Relaxed structures: amorphous SiO2/HfO2 with an oxide layer of 75% Yb and 25% Dy

Each slab has the added oxide between SiO2 below and HfO2 above. Learned potentials melted, quenched and relaxed it. DFT then relaxed only its middle, for up to 12 steps.

A slab (Dy2Hf24O108Si24Yb6), relaxed in r2SCAN:
164
Lattice="10.5 0 0 0 10.5 0 0 0 29" pbc="T T F"
O 8.869 8.301 5.216
O 10.175 5.834 5.338
O 0.759 0.532 5.474
O 0.396 3.266 5.519
O 6.502 7.397 5.464
O 6.655 10.052 5.466
O 6.299 2.237 5.603
O 8.28 4 5.618
O 0.887 8.255 5.778
Si 10.03 7.358 5.904
Si 7.415 8.677 5.861
Si 9.808 4.388 6.012
O 5.803 4.938 6.016
Si 6.811 3.659 6.21
Si 0.844 1.93 6.324
Si 6.358 0.833 6.448
Si 0.954 9.727 6.46
Si 6.037 6.415 6.659
O 2.39 1.992 6.887
O 2.43 9.941 7.128
O 4.859 0.7 7.164
O 7.738 0.859 7.346
O 4.779 7.23 7.301
O 10.222 1.77 7.524
O 9.678 7.114 7.468
O 7.6 8.695 7.503
O 10.159 9.803 7.482
Si 3.263 0.778 7.598
O 9.866 4.404 7.627
O 6.827 3.411 7.806
O 7.197 6.24 7.817
Si 9.21 0.554 7.993
Si 8.287 7.394 8.236
O 2.878 5.903 8.368
O 4.265 3.652 8.625
Si 3.914 7.117 8.644
Si 5.926 3.545 9.148
O 1.453 3.921 9.072
Si 10.331 4.025 9.118
O 3.393 8.578 9.135
O 3.184 0.752 9.193
Si 2.962 4.477 9.174
O 8.982 0.179 9.54
O 8.187 7.209 9.811
O 5.955 2.201 10.028
O 9.96 2.699 10.03
O 6.79 4.69 10
O 4.669 6.651 10.049
O 9.57 5.114 10.067
Si 3.593 9.908 10.085
Si 8.045 5.686 10.448
O 5.205 10.153 10.377
O 3.232 4.643 10.786
Si 5.857 0.968 11.089
Si 8.785 10.428 11.118
Si 3.972 6.008 11.383
O 2.727 10.023 11.399
O 7.39 0.642 11.574
Si 10.386 2.42 11.562
O 8.922 8.991 11.741
O 9.998 0.832 11.875
O 1.382 2.81 12.015
O 7.992 5.946 12.012
O 2.741 6.636 12.196
O 5.008 1.385 12.4
O 5.151 5.611 12.433
Yb 1.404 5.126 12.745
Yb 2.8 1.054 12.846
O 9.451 3.038 12.773
Yb 8.821 7.702 13.349
O 10.21 6.134 13.423
O 4.964 7.949 13.616
Yb 8.476 4.714 13.73
Si 5.404 6.399 13.825
Hf 9.629 1.284 14.134
O 6.998 6.477 14.24
O 1.099 0.965 14.339
O 3.192 9.825 14.252
Yb 5.622 1.806 14.544
O 3.549 2.136 14.539
O 9.536 9.769 14.546
O 7.038 3.497 14.63
O 1.936 4.643 14.7
Si 4.545 9.087 14.684
O 5.859 10.049 14.878
O 7.83 1.137 15.054
O 4.626 5.787 15.098
Dy 1.317 9.373 15.384
O 9.917 2.539 15.646
Yb 1.826 2.713 15.576
O 1.374 7.199 15.811
O 8.776 7.783 15.772
O 8.888 4.989 15.898
Hf 7.838 9.734 15.899
Hf 2.821 5.701 16.192
O 4.133 8.374 16.157
Hf 7.934 2.955 16.398
Dy 6.931 6.344 16.507
O 5.93 2.292 16.645
O 3.191 3.732 16.814
Hf 10.079 6.512 16.775
O 6.55 8.515 16.908
Si 5.057 8.924 17.439
O 1.329 10.007 17.377
O 8.317 0.174 17.507
O 6.869 4.396 17.501
O 1.135 5.3 17.521
O 4.709 10.473 17.596
Hf 4.933 3.64 17.746
O 4.442 5.762 17.701
O 8.463 6.267 18.109
O 0.158 7.566 18.501
O 8.341 2.719 18.699
O 4.985 8.234 18.881
Hf 1.158 9.262 19.141
O 4.494 2.474 19.185
Hf 8.016 4.76 19.279
Hf 8.288 0.801 19.382
Hf 4.551 0.599 19.487
Hf 1.12 5.965 19.466
O 2.479 7.55 19.451
Hf 4.285 6.52 19.578
O 6.475 0.08 19.899
O 6.153 5.127 19.927
O 2.8 10.235 19.938
O 9.918 10.216 19.874
O 9.92 4.94 19.986
O 2.866 5.062 19.958
O 1.087 1.047 21.595
O 4.591 1.042 21.595
O 8.095 1.046 21.599
O 1.091 6.297 21.607
O 4.593 6.292 21.604
O 8.098 6.295 21.603
O 1.094 3.77 21.803
O 4.59 3.766 21.793
O 8.096 3.769 21.798
O 1.095 9.017 21.795
O 4.596 9.015 21.789
O 8.099 9.018 21.793
Hf 2.844 4.884 22.091
Hf 6.343 4.883 22.084
Hf 9.845 4.886 22.091
Hf 2.845 10.132 22.075
Hf 6.347 10.133 22.078
Hf 9.846 10.136 22.081
Hf 1.092 2.295 23.185
Hf 4.591 2.295 23.18
Hf 8.093 2.297 23.185
Hf 4.596 7.549 23.185
Hf 8.098 7.549 23.186
Hf 1.095 7.551 23.19
O 2.841 1.001 23.546
O 6.342 1.002 23.551
O 9.843 1.004 23.556
O 2.845 3.443 23.618
O 6.34 3.443 23.608
O 9.842 3.446 23.617
O 2.845 6.256 23.561
O 6.348 6.253 23.556
O 9.845 6.256 23.565
O 2.848 8.698 23.608
O 6.346 8.695 23.607
O 9.846 8.7 23.613

A slab (Dy2Hf24O108Si24Yb6), relaxed in r2SCAN:
164
Lattice="10.5 0 0 0 10.5 0 0 0 29" pbc="T T F"
O 4.819 0.511 5.231
O 2.461 5.691 5.394
O 5.513 8.206 5.383
O 7.657 6.452 5.536
O 1.726 8.403 5.498
O 7.354 10.024 5.499
O 10.147 10.12 5.471
O 2.208 0.648 5.559
O 3.628 3.132 5.585
O 5.112 5.533 5.572
O 10.402 6.494 5.765
Si 5.764 9.775 5.826
Si 3.611 1.467 5.907
Si 3.704 4.766 5.997
Si 6.106 6.777 5.975
Si 1.471 6.856 6.032
Si 1.202 9.896 5.978
Si 8.765 9.824 6.316
Si 8.962 6.721 6.507
O 8.879 8.307 6.912
O 5.441 9.821 7.433
O 8.666 0.412 7.505
O 3.866 1.414 7.508
O 3.632 4.993 7.618
O 1.766 6.825 7.641
O 6.324 6.992 7.58
O 1.096 9.805 7.582
O 8.414 3.063 7.653
O 8.94 5.704 7.786
Si 5.03 0.634 8.325
Si 7.987 1.631 8.302
O 6.371 1.542 8.375
Si 3.048 6.274 8.463
Si 8.961 4.293 8.583
O 4.09 7.516 8.661
O 1.341 1.472 8.943
O 0.04 3.918 8.944
Si 5.58 6.919 8.976
Si 1.025 10.369 9.087
O 5.552 5.34 9.419
Si 0.902 2.8 9.786
O 4.666 0.695 9.936
O 8.326 1.607 9.874
O 7.995 4.429 9.879
O 10.105 10.301 9.913
O 2.801 5.932 10.006
O 1.907 9.372 10.021
O 6.384 7.655 10.166
O 2.168 3.519 10.433
Si 6.47 4.471 10.429
O 5.847 3.039 10.739
Si 9.49 1.014 10.796
O 0.03 2.216 11.03
Si 2.006 5.013 11.078
Si 5.237 1.588 11.223
O 0.518 5.567 11.19
Si 6.825 7.131 11.64
Si 1.956 9.429 11.666
O 6.526 5.46 11.778
O 2.521 0.386 11.921
O 6.386 0.664 11.929
O 8.301 7.479 12.075
O 8.959 0.635 12.275
O 2.642 8.108 12.265
Dy 10.403 7.198 12.392
O 4.268 2.009 12.451
O 2.775 5.03 12.517
O 0.514 9.373 12.475
O 5.864 7.766 12.775
Yb 3.987 6.711 13.032
Si 7.504 1.013 13.055
Si 3.046 1.213 13.23
O 7.534 2.534 13.492
O 1.889 2.199 13.742
O 0.505 5.957 13.987
Yb 10.006 10.24 14.172
O 7.718 10.395 14.237
O 3.495 0.117 14.325
Yb 6.947 4.439 14.259
Yb 1.644 4.167 14.361
O 5.123 5.51 14.45
Yb 7.299 8.157 14.405
O 9.485 8.289 14.544
O 8.118 6.122 14.866
O 3.391 7.074 15.079
Dy 2.626 9.076 15.519
Hf 9.987 6.46 15.597
Si 4.115 5.718 15.734
O 0.841 0.147 15.821
O 3.066 4.513 15.815
O 6.344 3.828 16.038
O 5.964 8.182 16.022
O 0.268 4.467 16.151
O 0.94 7.801 16.262
O 4.712 5.942 17.267
O 9.716 6.574 17.64
Hf 1.17 0.637 17.715
O 2.333 2.382 17.723
O 2.604 9.501 17.667
Hf 6.236 7.549 17.823
O 5.043 2.332 17.897
O 7.651 2.508 17.906
Hf 1.039 3.994 17.919
Hf 6.223 4.017 17.904
O 7.256 5.857 17.939
O 7.408 9.292 17.915
Yb 6.476 0.756 18.048
O 1.917 5.896 18.097
O 10.381 2.064 18.241
Hf 0.824 7.71 18.256
O 10.431 9.678 18.437
O 4.675 7.756 19.089
O 10.009 4.355 19.216
Hf 3.637 2.417 19.291
Hf 3.51 5.904 19.286
O 4.887 0.373 19.404
Hf 8.867 2.616 19.416
O 4.706 4.307 19.377
Hf 8.738 5.962 19.354
Hf 8.737 9.233 19.438
Hf 3.555 9.448 19.45
O 2.248 0.648 19.76
O 7.886 0.67 19.786
O 2.265 4.048 19.794
O 7.423 7.634 19.839
O 9.966 7.593 19.818
O 2.245 7.742 19.845
O 7.533 4.169 19.87
O 3.423 2.403 21.472
O 8.675 2.403 21.49
O 3.418 5.901 21.471
O 8.671 5.907 21.489
O 3.424 9.416 21.473
O 8.679 9.413 21.49
O 0.893 2.403 21.677
O 6.149 2.405 21.682
O 0.89 5.902 21.673
O 6.145 5.907 21.676
O 0.896 9.405 21.678
O 6.15 9.408 21.681
Hf 2.01 0.655 21.959
Hf 7.265 0.656 21.976
Hf 2.007 4.153 21.956
Hf 7.261 4.156 21.972
Hf 2.005 7.654 21.954
Hf 7.26 7.656 21.973
Hf 4.67 2.404 23.063
Hf 9.927 2.401 23.073
Hf 4.669 5.904 23.06
Hf 9.925 5.901 23.072
Hf 4.673 9.408 23.061
Hf 9.929 9.403 23.073
O 3.379 0.66 23.434
O 3.376 4.156 23.429
O 8.629 4.154 23.446
O 3.376 7.657 23.424
O 8.63 7.656 23.446
O 0.577 0.652 23.493
O 5.819 0.655 23.495
O 8.633 0.655 23.452
O 0.572 4.152 23.491
O 5.816 4.158 23.49
O 0.573 7.649 23.488
O 5.815 7.655 23.492

A slab (Dy2Hf24O108Si24Yb6), relaxed in r2SCAN:
164
Lattice="10.5 0 0 0 10.5 0 0 0 29" pbc="T T F"
O 3.032 5.545 5.205
O 1.016 7.548 5.239
O 3.666 2.724 5.282
O 10.329 9.98 5.43
O 8.821 7.913 5.506
O 6.169 8.656 5.63
O 4.324 0.111 5.666
O 1.853 0.997 5.813
O 9.912 2.078 5.926
O 6.963 6.157 5.87
Si 2.386 6.914 5.887
O 3.54 8.05 5.867
Si 10.304 8.427 5.908
Si 3.625 4.202 5.971
Si 3.38 1.358 6.133
Si 0.332 0.782 6.249
Si 7.364 7.682 6.173
Si 4.714 9.126 6.211
O 5.187 4.408 6.339
O 7.902 3.769 6.358
O 10.488 4.592 6.65
Si 6.7 4.818 6.716
Si 9.413 3.357 6.794
O 2.556 3.998 7.195
O 1.871 6.428 7.371
O 10.494 8.426 7.538
Si 1.29 4.928 7.606
O 3.558 1.579 7.74
O 7.48 7.823 7.773
O 4.841 9.188 7.812
O 0.295 0.471 7.852
O 6.757 5.049 8.327
O 9.469 2.91 8.354
Si 10.331 9.633 8.628
O 4.723 3.605 8.954
Si 4.152 2.084 9.127
O 1.421 4.551 9.179
Si 7.68 8.41 9.248
O 8.868 9.511 9.276
Si 5.026 9.706 9.352
O 4.995 0.804 9.635
Si 7.448 5.489 9.749
Si 2.924 4.042 9.76
O 6.483 9.266 9.828
Si 9.129 3.161 9.898
O 0.863 9.463 9.883
O 8.887 4.773 9.95
O 2.849 2.435 10.08
O 7.761 7.038 10.084
O 7.611 2.562 10.402
O 4.029 8.956 10.373
O 10.076 2.458 10.936
O 3.2 5.047 10.924
O 6.503 4.953 10.995
Si 6.788 3.413 11.527
Si 0.794 9.079 11.452
O 10.177 7.91 11.601
Si 3.848 8.598 11.941
O 5.345 2.965 12.006
O 2.215 8.701 12.118
O 0.282 10.381 12.355
Dy 8.933 1.464 12.472
O 4.262 7.132 12.48
Yb 4.379 4.933 12.581
O 7.794 3.456 12.831
Si 9.167 7.503 12.816
O 6.907 0.697 12.853
O 7.822 8.375 12.852
O 8.883 5.947 13.015
O 4.676 9.508 13.053
Si 1.096 0.662 13.638
O 2.653 0.757 13.558
Dy 4.648 1.559 13.59
O 0.274 2.068 13.641
O 3.468 3.389 13.676
Hf 6.668 9.581 13.968
Yb 1.543 3.832 14.152
O 10.08 7.944 14.153
O 2.189 5.925 14.342
Hf 8.385 4.634 14.429
Yb 3.952 7.473 14.636
O 4.835 5.565 14.713
O 0.601 10.281 14.922
O 8.457 9.976 14.995
Si 9.875 9.263 15.129
O 10.175 4.814 15.25
O 6.034 0.59 15.342
O 8.553 2.794 15.372
O 5.782 8.337 15.469
O 5.693 3.205 15.737
O 7.116 5.38 15.723
Yb 0.874 6.646 15.727
Si 5.592 4.83 15.92
O 1.514 3.107 16.103
O 2.565 8.066 16.168
Hf 7.05 1.877 16.367
O 10.137 8.429 16.5
Hf 10.038 3.291 16.918
O 4.726 5.007 17.344
O 1.204 5.423 17.51
Yb 6.185 8.709 17.531
O 8.841 1.719 17.645
Yb 2.665 3.808 17.714
O 8.761 4.555 17.703
O 4.527 10.203 17.665
Hf 2.882 9.005 17.869
O 1.24 10.342 17.854
O 8.18 9.609 18.072
O 6.379 1.721 18.332
Hf 10.143 8.975 18.392
O 0.738 2.789 18.547
O 6.73 6.885 18.491
O 4.329 7.739 18.518
O 3.243 2.147 18.945
O 1.456 7.992 18.898
O 9.616 7.199 19.073
Hf 8.06 0.722 19.219
Hf 8.224 5.676 19.192
Hf 4.944 5.987 19.184
Hf 4.744 0.844 19.268
Hf 1.433 1.14 19.339
Hf 1.001 6.108 19.359
O 2.966 5.162 19.628
O 3.009 10.218 19.823
O 6.391 10.179 19.85
O 10.003 10.496 19.798
O 6.47 4.79 19.863
O 10.022 4.875 19.933
O 1.226 0.911 21.449
O 4.733 0.913 21.444
O 1.222 6.158 21.449
O 4.731 6.158 21.445
O 8.227 6.157 21.449
O 8.236 0.907 21.452
O 1.226 3.634 21.637
O 4.729 3.636 21.638
O 8.226 3.629 21.638
O 1.23 8.886 21.64
O 4.734 8.888 21.628
O 8.236 8.883 21.64
Hf 2.977 4.754 21.93
Hf 6.48 4.754 21.932
Hf 9.975 4.753 21.93
Hf 2.983 10.005 21.927
Hf 6.487 10.005 21.927
Hf 9.983 10.006 21.938
Hf 1.228 2.169 23.029
Hf 4.73 2.171 23.027
Hf 8.229 2.169 23.033
Hf 1.227 7.42 23.029
Hf 4.73 7.423 23.022
Hf 8.229 7.418 23.03
O 2.985 0.881 23.394
O 6.481 0.882 23.396
O 9.983 0.88 23.41
O 2.978 6.133 23.395
O 6.48 6.132 23.401
O 9.977 6.129 23.401
O 2.978 3.322 23.457
O 6.478 3.323 23.462
O 9.977 3.321 23.458
O 2.983 8.572 23.452
O 6.478 8.573 23.452
O 9.98 8.571 23.465

A slab (Dy2Hf24O108Si24Yb6), relaxed in r2SCAN:
164
Lattice="10.5 0 0 0 10.5 0 0 0 29" pbc="T T F"
O 9.397 2.346 5.133
O 8.346 4.826 5.14
O 0.727 4.237 5.166
Si 9.644 3.925 5.535
O 1.41 1.772 5.603
O 10.32 10.194 5.624
O 6.551 6.678 5.746
O 3.377 3.662 5.81
Si 10.37 1.303 5.919
Si 1.814 3.294 6.013
O 2.364 9.515 6.128
Si 7.235 5.285 6.256
O 6.019 4.172 6.401
O 4.699 8.564 6.352
Si 0.819 9.331 6.579
O 4.219 6.012 6.671
Si 5.361 7.169 6.738
Si 4.443 4.417 6.794
O 0.429 7.787 6.907
O 9.6 4.135 7.122
Si 3.451 9.07 7.256
O 9.992 1.498 7.5
O 1.483 3.366 7.611
O 7.773 5.666 7.766
O 2.749 7.837 8.094
O 0.869 9.965 8.079
Si 0.24 4.218 8.24
O 4.112 3.984 8.319
Si 1.226 7.245 8.255
O 5.928 7.349 8.266
O 4.053 10.207 8.259
O 0.948 5.666 8.352
Si 10.428 0.563 8.754
Si 7.08 6.487 8.999
O 0.856 1.429 9.748
O 10.139 3.808 9.654
O 9.24 10.475 9.654
O 8.029 7.497 9.82
O 0.755 7.604 9.782
Si 4.402 10.107 9.846
Si 3.85 4.257 9.896
O 6.391 5.543 10.115
O 2.585 3.304 10.243
O 5.774 0.205 10.332
O 3.577 5.847 10.311
O 4.304 8.565 10.424
O 3.123 0.464 10.541
Si 2.13 1.824 10.637
O 7.776 3.401 10.719
O 5.042 3.533 10.726
Si 9.227 4.112 10.95
Si 6.442 4.247 11.132
O 8.963 5.675 11.134
Si 3.838 7.207 11.227
Si 0.935 7.107 11.326
Si 9.236 10.307 11.27
Si 8.475 7.273 11.398
O 8.201 9.104 11.644
O 2.346 7.884 11.746
O 1.153 5.677 12.012
O 10.047 7.683 11.975
O 0.195 10.225 11.97
O 8.539 1.04 12.103
O 1.824 1.745 12.221
Dy 6.494 0.039 12.316
O 9.994 3.587 12.287
O 4.701 6.929 12.522
Yb 2.389 10.04 12.509
O 6.433 4.495 12.702
O 7.659 7.094 12.829
O 4.435 0.193 13.159
Dy 10.379 1.669 13.227
Hf 0.394 4.978 13.746
Yb 6.058 6.116 13.89
Yb 9.241 8.219 13.97
O 0.81 8.726 14.22
O 7.464 9.755 14.235
O 1.951 0.444 14.493
O 9.756 6.266 14.521
O 10.254 3.253 14.773
Yb 3.939 1.099 14.944
O 3.851 3.154 15.108
O 1.869 5.054 15.099
O 5.884 8.031 15.293
Si 1.639 9.521 15.334
Si 6.646 9.468 15.603
O 4.317 5.742 15.674
O 3.108 8.904 15.662
Si 3.235 4.461 15.797
O 7.58 4.779 15.997
O 8.06 1.549 16.072
O 5.438 0.014 16.151
Hf 8.879 3.311 16.158
Hf 4.348 7.531 16.601
O 0.789 9.979 16.601
O 7.737 9.378 16.796
O 2.714 4.139 17.339
O 9.742 4.443 17.62
Yb 8.024 5.967 17.719
O 2.742 6.96 17.724
O 9.836 1.94 17.818
Yb 1.052 5.621 17.832
O 6.062 7.059 17.758
O 9.887 7.114 17.783
Hf 8.001 0.641 17.879
O 2.863 1.322 17.886
O 6.224 1.956 17.915
Hf 4.797 0.531 18.222
Hf 0.845 0.505 18.29
O 4.243 9.046 18.354
O 9.505 10.058 18.77
O 6.477 10.11 18.998
Hf 2.853 3.097 19.218
O 7.854 4.39 19.256
O 1.367 9.394 19.327
Hf 9.755 3.238 19.398
O 4.546 4.11 19.364
O 1.116 4.195 19.422
Hf 2.797 7.988 19.434
Hf 6.17 8.179 19.39
Hf 9.964 8.231 19.384
Hf 6.271 3.191 19.492
O 8.042 7.369 19.749
O 8.103 1.844 19.836
O 4.522 1.602 19.908
O 1.014 1.763 19.887
O 1.061 6.913 19.87
O 4.556 7.13 20.018
O 2.807 2.952 21.525
O 6.307 2.954 21.526
O 9.8 2.956 21.527
O 2.806 8.204 21.537
O 6.307 8.206 21.539
O 9.799 8.207 21.54
O 2.808 0.425 21.723
O 6.309 0.426 21.726
O 9.807 0.427 21.726
O 2.809 5.678 21.729
O 6.31 5.679 21.731
O 9.809 5.68 21.733
Hf 1.058 1.541 22.009
Hf 4.56 1.54 22.009
Hf 8.057 1.544 22.011
Hf 1.058 6.793 22.023
Hf 4.56 6.792 22.022
Hf 8.058 6.796 22.026
Hf 2.809 4.203 23.111
Hf 6.309 4.203 23.114
Hf 9.808 4.204 23.115
Hf 2.808 9.459 23.118
Hf 6.308 9.458 23.12
Hf 9.807 9.46 23.121
O 1.059 0.106 23.54
O 4.557 0.106 23.54
O 8.058 0.107 23.543
O 1.057 2.91 23.479
O 4.558 2.909 23.481
O 8.056 2.911 23.486
O 4.559 5.35 23.544
O 1.062 5.351 23.545
O 8.06 5.352 23.547
O 1.055 8.164 23.493
O 4.557 8.163 23.494
O 8.055 8.164 23.501

A slab (Dy2Hf24O108Si24Yb6), relaxed in r2SCAN:
164
Lattice="10.5 0 0 0 10.5 0 0 0 29" pbc="T T F"
O 9.19 0.723 5.132
O 6.332 1.3 5.111
O 3.861 0.31 5.275
O 1.359 10.039 5.358
O 3.289 8.157 5.538
O 3.444 5.372 5.691
Si 7.74 1.018 5.886
Si 2.856 9.693 5.92
Si 10.483 0.13 6.003
Si 4.929 1.329 5.965
O 4.402 2.863 6.045
Si 3.821 6.833 6.317
O 5.456 6.79 6.334
Si 3.469 4.04 6.64
O 7.414 4.981 6.604
O 1.947 3.514 6.69
O 8.003 7.577 6.7
O 7.447 10.14 6.667
O 9.841 3.925 6.838
O 0.426 1.409 6.873
O 7.867 2.301 6.872
O 9.927 9.384 6.876
Si 6.879 6.454 7.029
Si 0.567 2.962 7.264
Si 8.284 3.799 7.3
Si 8.409 9.022 7.305
O 5.157 0.792 7.499
O 3.045 9.826 7.551
O 3.082 6.84 7.795
O 3.98 4.497 8.145
O 5.314 8.679 8.319
Si 4.472 10.071 8.324
O 6.716 6.516 8.648
O 0.556 2.949 8.883
O 8.104 3.951 8.892
O 8.279 9.181 8.897
Si 3.428 5.842 9.011
Si 5.767 7.539 9.43
O 4.497 6.69 9.927
O 4.221 10.326 9.903
O 2.238 5.567 10.063
Si 1.019 2.519 10.345
Si 7.448 4.098 10.351
O 5.909 4.419 10.525
Si 7.994 9.112 10.478
O 2.58 2.704 10.586
O 6.705 8.113 10.64
O 0.78 0.925 10.794
O 7.632 2.597 10.988
O 7.575 0.03 11.118
O 8.468 5.075 11.176
O 10.447 3.237 11.312
Yb 4.244 3.543 11.445
O 9.243 8.628 11.391
Si 4.479 10.383 11.499
O 5.386 1.273 11.639
Si 1.988 5.991 11.68
Si 7.025 1.382 11.777
Si 9.738 4.501 12.02
O 2.159 7.531 12.015
O 0.457 5.566 12.101
Si 1.446 0.645 12.229
O 3.045 0.204 12.258
O 4.999 9.159 12.367
O 3.069 5.034 12.46
Si 9.841 8.997 12.857
O 0.778 9.774 12.851
O 1.487 1.826 13.314
O 7.411 1.669 13.364
O 4.708 3.143 13.438
O 9.143 3.957 13.44
O 8.8 9.97 13.627
O 9.936 7.644 13.712
Yb 2.898 8.631 13.664
Dy 6.1 7.623 13.766
O 4.162 7.045 13.968
O 6.379 5.412 14.104
Yb 4.107 5 14.434
Si 8.102 0.632 14.529
Yb 3.459 1.684 14.504
Hf 7.127 3.698 14.604
Dy 0.267 3.064 14.768
O 4.055 10.114 14.919
Si 0.15 7.159 15.094
O 6.827 0.004 15.217
O 2.481 3.79 15.211
O 0.24 5.535 15.234
O 1.554 7.921 15.339
O 9.1 1.57 15.377
O 1.889 1.315 15.87
O 5.648 3.266 15.878
O 5.873 7.926 15.858
O 8.38 4.061 16.058
O 9.581 7.444 16.322
Hf 5.392 9.781 16.418
O 3.502 5.966 16.78
O 0.248 3.584 16.945
Hf 2.128 4.571 17.03
Hf 9.506 5.426 17.04
O 4.428 0.97 17.334
O 7.689 6.49 17.618
Yb 5.35 6.763 17.634
Hf 2.426 1.371 17.681
O 7.282 1.788 17.74
Yb 1.944 7.75 17.71
O 7.134 9.488 17.748
Hf 9.169 2.489 17.842
O 0.878 5.928 17.845
O 4.063 8.691 17.8
Hf 5.477 2.784 17.93
O 0.359 1.298 18.046
O 3.154 3.195 18.082
Hf 8.731 8.275 18.171
O 0.211 8.956 18.158
O 5.901 4.646 18.387
O 8.864 4.282 18.683
O 2.271 0.116 19.298
Hf 7.14 0.368 19.386
Hf 7.403 5.583 19.474
Hf 0.104 10.481 19.49
O 9.101 1.65 19.738
O 5.877 6.941 19.723
O 8.926 7.002 19.725
O 8.809 9.652 19.663
O 5.772 1.966 19.782
O 2.459 7.796 19.778
Hf 3.804 9.335 19.776
O 5.677 9.712 19.92
O 0.437 0.556 21.455
O 3.933 0.557 21.457
O 7.435 0.557 21.456
O 0.437 5.807 21.459
O 3.934 5.806 21.46
O 7.433 5.808 21.46
O 0.434 3.078 21.648
O 3.937 8.331 21.649
O 3.935 3.079 21.652
O 7.435 3.079 21.651
O 0.434 8.328 21.65
O 7.434 8.328 21.653
Hf 2.184 1.961 21.941
Hf 5.684 1.962 21.941
Hf 9.184 1.961 21.94
Hf 2.185 7.211 21.943
Hf 5.683 7.21 21.946
Hf 9.184 7.211 21.945
Hf 0.435 4.544 23.038
Hf 3.934 4.545 23.041
Hf 7.435 4.545 23.039
Hf 0.435 9.796 23.037
Hf 3.936 9.796 23.038
Hf 7.435 9.794 23.039
O 2.183 0.585 23.413
O 5.685 0.579 23.408
O 9.184 0.581 23.409
O 2.184 5.835 23.416
O 5.681 5.83 23.416
O 9.185 5.832 23.413
O 2.182 3.393 23.467
O 5.685 3.389 23.47
O 9.185 3.391 23.468
O 2.186 8.645 23.466
O 5.684 8.639 23.475
O 9.185 8.641 23.471

A slab (Dy2Hf24O108Si24Yb6), relaxed in r2SCAN:
164
Lattice="10.5 0 0 0 10.5 0 0 0 29" pbc="T T F"
O 3.067 4.83 5.18
O 4.667 7.1 5.248
O 5.625 4.54 5.3
O 2.52 8.545 5.375
O 5.421 1.825 5.56
O 1.335 2.779 5.589
O 0.708 10.421 5.632
Si 4.436 5.567 5.694
O 0.04 7.7 5.709
O 4.965 9.688 5.692
O 9.241 5.176 5.82
Si 4.02 8.399 5.984
O 3.071 0.876 6.081
O 7.597 3.036 6.059
Si 1.106 8.886 6.092
Si 1.522 1.25 6.195
Si 5.995 3.208 6.164
Si 2.011 4.146 6.222
Si 4.64 0.647 6.326
Si 10.241 6.297 6.487
O 1.077 5.396 6.676
Si 8.636 4.002 6.789
O 4.352 5.691 7.314
O 9.753 3.099 7.53
O 2.792 3.655 7.575
O 3.855 8.33 7.614
O 1.115 1.322 7.74
O 5.402 3.393 7.689
O 1.316 8.785 7.719
O 5.012 0.699 7.91
O 7.817 4.798 7.946
O 9.558 6.74 7.907
Si 4.153 4.334 8.173
Si 10.461 2.067 8.548
Si 2.661 8.774 8.636
O 9.372 0.879 8.832
Si 8.626 5.834 8.875
O 7.521 7.069 9.21
Si 5.518 0.451 9.397
O 2.839 10.115 9.501
O 6.955 1.132 9.693
O 2.45 7.532 9.696
O 5.772 9.345 9.678
O 4.186 4.245 9.76
O 0.694 2.436 9.921
Si 8.408 0.527 10.058
Si 7.039 8.341 10.087
O 4.569 1.507 10.329
O 9.13 5.231 10.287
O 8.266 9.419 10.316
Yb 2.15 1.175 10.748
Si 4.488 3.084 10.862
O 1.069 5.649 11.064
Si 1.936 7.142 11.181
O 8.963 1.295 11.363
O 6.603 7.597 11.446
Si 10.104 5.15 11.593
O 3.11 2.939 11.698
O 5.716 3.676 11.716
O 0.945 8.226 11.853
O 10.332 3.612 12.092
O 3.07 6.564 12.154
Si 10.025 2.02 12.335
O 0.905 1.175 12.568
Yb 2.423 4.706 12.778
O 9.792 5.95 12.965
Si 6.57 7.299 12.997
Si 5.782 4.243 13.245
O 6.653 5.669 13.385
Yb 10.209 8.004 13.524
O 5.156 7.787 13.583
O 7.811 8.038 13.734
O 9.348 1.947 13.802
O 4.305 4.548 13.817
O 6.534 3.142 14.109
O 1.784 4.49 14.811
O 9.663 9.696 14.782
Yb 0.478 0.79 15.022
O 0.913 7.294 15.133
Si 4.801 8.233 15.088
O 4.57 9.808 15.125
Hf 8.018 2.369 15.221
O 7.069 0.412 15.391
O 8.601 4.263 15.512
Yb 10.445 5.389 15.486
O 3.767 2.361 15.602
Hf 7.948 9.096 15.605
O 1.924 9.977 15.613
Yb 7.144 5.728 15.805
O 3.638 7.361 15.808
Hf 3.535 4.268 15.879
Hf 5.058 0.978 16.043
O 8.879 7.072 15.976
O 6.151 7.869 15.999
O 9.651 1.849 16.365
O 5.219 5.187 16.534
Hf 1.962 8.33 16.515
O 6.451 2.513 16.727
O 10.494 5.542 17.596
O 8.193 8.975 17.569
O 2.831 4.394 17.718
O 4.535 0.594 17.837
O 0.492 0.181 17.919
O 7.424 6.086 18.006
Dy 5.005 6.963 17.98
Hf 9.234 7.195 18.079
O 0.626 8.054 18.087
Si 6.946 2.327 18.25
O 3.347 8.433 18.21
O 7.662 0.898 18.336
Hf 9.817 1.656 18.362
O 8.304 3.281 18.505
O 0.64 2.908 19.066
O 5.874 8.55 19.149
O 5.995 3.119 19.277
Hf 0.658 4.796 19.328
Hf 4.178 9.883 19.382
Dy 3.955 3.973 19.509
Hf 7.404 4.79 19.535
Hf 0.495 9.537 19.512
Hf 7.508 9.672 19.474
O 9.168 8.371 19.755
O 5.554 5.598 19.868
O 9.289 5.6 19.924
O 2.301 0.001 19.998
O 9.447 0.42 20.005
O 2.338 5.52 20.039
O 5.849 0.36 20.108
O 0.537 4.393 21.634
O 4.035 4.391 21.635
O 7.534 4.392 21.634
O 0.536 9.643 21.632
O 4.035 9.642 21.633
O 7.536 9.642 21.631
O 0.538 1.67 21.827
O 4.037 1.669 21.828
O 7.536 1.669 21.826
O 0.537 6.92 21.828
O 4.036 6.918 21.83
O 7.537 6.919 21.826
Hf 2.286 0.556 22.117
Hf 5.786 0.556 22.116
Hf 9.287 0.557 22.115
Hf 2.286 5.805 22.119
Hf 5.786 5.805 22.119
Hf 9.287 5.806 22.118
Hf 0.537 3.141 23.216
Hf 4.037 3.141 23.218
Hf 7.537 3.141 23.217
Hf 0.537 8.393 23.217
Hf 4.038 8.392 23.218
Hf 7.537 8.392 23.214
O 2.288 1.994 23.641
O 5.787 1.996 23.641
O 9.286 1.994 23.64
O 2.284 4.436 23.594
O 5.786 4.437 23.593
O 9.286 4.435 23.59
O 2.287 7.245 23.643
O 5.788 7.247 23.64
O 9.287 7.245 23.642
O 2.284 9.687 23.591
O 5.787 9.687 23.59
O 9.285 9.686 23.588
